Relaxed point defects in Tm5BiPd2 (I4/mcm)

Each is one defect in a periodic cell, named by the atoms that it adds and removes. Nearby atoms may have rearranged, and its site needn't be the most stable one. Unless it was free, the lattice is the bulk crystal's, which may come from another functional.

One interstitial H atom (Bi2HPd4Tm10), relaxed in r2SCAN with the lattice free:
17
Lattice="-7.5138 0 0 0 -7.5138 -0.0002 3.7569 3.7567 7.0586" pbc="T T T"
Pd -2.721 -6.471 0.022
Tm -3.764 -3.757 0.006
Pd -4.807 -1.043 0.022
Tm -0.007 0 0.006
Tm -4.935 -6.343 1.988
Tm -1.167 -4.917 1.954
Tm -6.361 -2.597 1.954
Tm -2.593 -1.171 1.988
Bi -3.764 -3.757 3.535
H -3.764 0 3.535
Bi -0.007 0 3.535
Tm -1.167 -2.597 5.117
Tm 2.579 -1.171 5.083
Tm -2.593 1.171 5.083
Tm 1.153 2.597 5.117
Pd -2.721 -1.043 7.049
Pd 2.707 1.043 7.049
